Relaxed structures: P63mc BeO(0001)B on P-3m1 MgO2H2(0001)

4 cells of BeO(0001)B on 3 of MgO2H2(0001), with [2-1-10] along [1-100]; the film is strained by +0.5% and +0.5% in the plane and −0.1% along its normal. The learned potential PET-MAD placed the film on the substrate, for up to three pairs of terminations. DFT then relaxed up to 6 Å on each side of the interface, with the rest of the substrate held and the rest of the film rigid, and the same atoms of each slab alone.

The interface (36 Be, 24 H, 12 Mg and 60 O atoms), relaxed in r2SCAN+rVV10:
132
Lattice="0 5.4035 0 -4.6796 -2.7018 0 0 0 50.4" pbc="T T F"
H -4.668 0.891 6.776
H -1.549 0.891 6.776
H -3.109 3.593 6.776
O -4.675 0.896 7.73
O -1.555 0.896 7.73
O -3.115 3.598 7.73
Mg -3.115 -0.004 8.754
Mg -4.675 2.698 8.754
Mg -1.555 2.698 8.754
O -4.673 -0.906 9.8
O -3.113 1.796 9.8
O -1.553 4.498 9.8
H -4.678 -0.904 10.759
H -3.118 1.798 10.759
H -1.558 4.5 10.759
H -3.12 -1.801 11.38
H -1.56 0.901 11.38
H 0 3.602 11.38
O -3.12 -1.801 12.345
O -1.56 0.901 12.345
O 0 3.602 12.345
Mg -3.12 0 13.383
Mg 0 0 13.383
Mg -1.56 2.702 13.383
O -1.56 -0.901 14.421
O -3.12 1.801 14.421
O 0 1.801 14.421
H -1.56 -0.901 15.386
H -3.12 1.801 15.386
H 0 1.801 15.386
H -3.12 -1.801 15.954
H -1.56 0.901 15.954
H 0 3.602 15.954
O -3.12 -1.801 16.919
O -1.56 0.901 16.919
O 0 3.602 16.919
Mg -3.12 0 17.957
Mg 0 0 17.957
Mg -1.56 2.702 17.957
O -1.56 -0.901 18.994
O -3.12 1.801 18.994
O 0 1.801 18.994
H -4.581 -0.997 19.946
H -1.556 -0.728 19.941
H -3.219 1.711 19.946
H -1.56 1.128 20.538
H -2.981 3.483 20.609
H -0.121 3.477 20.61
O -1.554 0.941 21.48
O -4.666 0.866 21.559
O -3.117 3.567 21.558
Mg -3.106 -0.038 22.511
Mg -0.002 5.367 22.505
Mg -1.55 2.8 22.681
O -1.552 -0.716 23.641
O -2.912 1.632 23.726
O -0.182 1.627 23.72
Be -1.55 0.714 24.393
H -4.382 -0.836 24.6
H -3.387 1.887 24.601
H -1.559 3.784 25.065
O -3.908 -0.543 26.035
O -1.551 0.807 25.978
O -3.887 2.162 26.041
O -1.558 3.534 26.034
Be -3.15 0.801 26.541
Be -0.746 2.146 26.548
Be -3.177 3.518 26.546
Be -0.718 4.901 26.568
O -3.113 0.812 28.197
O -0.788 2.171 28.182
O -3.114 3.52 28.197
O -0.776 4.875 28.194
Be -3.895 -0.533 28.727
Be -1.564 0.819 28.734
Be -3.888 2.166 28.73
Be -1.562 3.522 28.734
O -3.897 -0.532 30.371
O -1.557 0.819 30.371
O -3.897 2.17 30.371
O -1.557 3.52 30.371
Be -3.117 0.819 30.903
Be -0.777 2.169 30.903
Be -3.117 3.52 30.903
Be -0.777 4.871 30.903
O -3.116 0.817 32.554
O -0.777 2.168 32.554
O -3.116 3.519 32.554
O -0.777 4.87 32.554
Be -3.897 -0.533 33.084
Be -1.557 0.818 33.084
Be -3.897 2.169 33.084
Be -1.557 3.519 33.084
O -3.897 -0.532 34.735
O -1.557 0.819 34.735
O -3.897 2.17 34.735
O -1.557 3.52 34.735
Be -3.117 0.819 35.267
Be -0.777 2.169 35.267
Be -3.117 3.52 35.267
Be -0.777 4.871 35.267
O -3.116 0.817 36.918
O -0.777 2.168 36.918
O -3.116 3.519 36.918
O -0.777 4.87 36.918
Be -3.897 -0.533 37.447
Be -1.557 0.818 37.447
Be -3.897 2.169 37.447
Be -1.557 3.519 37.447
O -3.897 -0.532 39.099
O -1.557 0.819 39.099
O -3.897 2.17 39.099
O -1.557 3.52 39.099
Be -3.117 0.819 39.63
Be -0.777 2.169 39.63
Be -3.117 3.52 39.63
Be -0.777 4.871 39.63
O -3.117 0.817 41.26
O -0.781 2.173 41.276
O -3.109 3.519 41.276
O -0.781 4.863 41.276
Be -1.556 3.519 41.728
Be -3.877 -0.5 41.845
Be -1.595 0.817 41.844
Be -3.877 2.135 41.845
O -3.932 -0.59 43.442
O -1.496 0.815 43.442
O -3.931 2.226 43.443
O -1.558 3.518 43.481
Be -0.76 2.132 43.633
Be -3.157 3.519 43.635
Be -0.759 4.903 43.634

The strained slab of P63mc BeO(0001)B alone (36 Be and 36 O atoms), relaxed in r2SCAN+rVV10:
72
Lattice="0 5.4035 0 -4.6796 -2.7018 0 0 0 32" pbc="T T F"
Be -2.335 -0.534 6.891
O -3.801 -0.534 7.436
O -1.602 0.736 7.435
O -1.602 3.6 7.436
O -3.895 2.168 7.588
Be -0.775 2.168 7.835
Be -3.171 0.913 8.088
Be -3.171 3.423 8.088
Be -0.664 4.87 8.088
O -0.775 2.168 9.583
O -3.115 0.816 9.7
O -3.115 3.519 9.7
O -0.776 4.87 9.7
Be -3.904 -0.534 10.203
Be -1.551 0.824 10.203
Be -3.895 2.168 10.236
Be -1.551 3.511 10.203
O -3.895 -0.534 11.851
O -1.555 0.817 11.851
O -3.895 2.168 11.851
O -1.555 3.518 11.851
Be -3.115 0.816 12.382
Be -0.775 2.167 12.382
Be -3.115 3.518 12.382
Be -0.775 4.869 12.382
O -3.114 0.815 14.034
O -0.775 2.166 14.034
O -3.114 3.517 14.034
O -0.775 4.868 14.034
Be -3.894 -0.535 14.563
Be -1.555 0.816 14.563
Be -3.894 2.167 14.563
Be -1.555 3.517 14.563
O -3.895 -0.534 16.215
O -1.555 0.817 16.215
O -3.895 2.168 16.215
O -1.555 3.518 16.215
Be -3.115 0.816 16.746
Be -0.775 2.167 16.746
Be -3.115 3.518 16.746
Be -0.775 4.869 16.746
O -3.114 0.815 18.398
O -0.775 2.166 18.398
O -3.114 3.517 18.398
O -0.775 4.868 18.398
Be -3.894 -0.535 18.927
Be -1.555 0.816 18.927
Be -3.894 2.167 18.927
Be -1.555 3.517 18.927
O -3.895 -0.534 20.578
O -1.555 0.817 20.578
O -3.895 2.168 20.578
O -1.555 3.518 20.578
Be -3.115 0.816 21.11
Be -0.775 2.167 21.11
Be -3.115 3.518 21.11
Be -0.775 4.869 21.11
O -3.115 0.815 22.739
O -0.779 2.171 22.756
O -3.107 3.517 22.756
O -0.779 4.861 22.755
Be -1.554 3.517 23.207
Be -3.875 -0.502 23.324
Be -1.593 0.814 23.323
Be -3.874 2.133 23.324
O -3.93 -0.592 24.922
O -1.494 0.813 24.922
O -3.929 2.224 24.922
O -1.556 3.516 24.96
Be -0.758 2.13 25.113
Be -3.155 3.517 25.115
Be -0.757 4.901 25.114
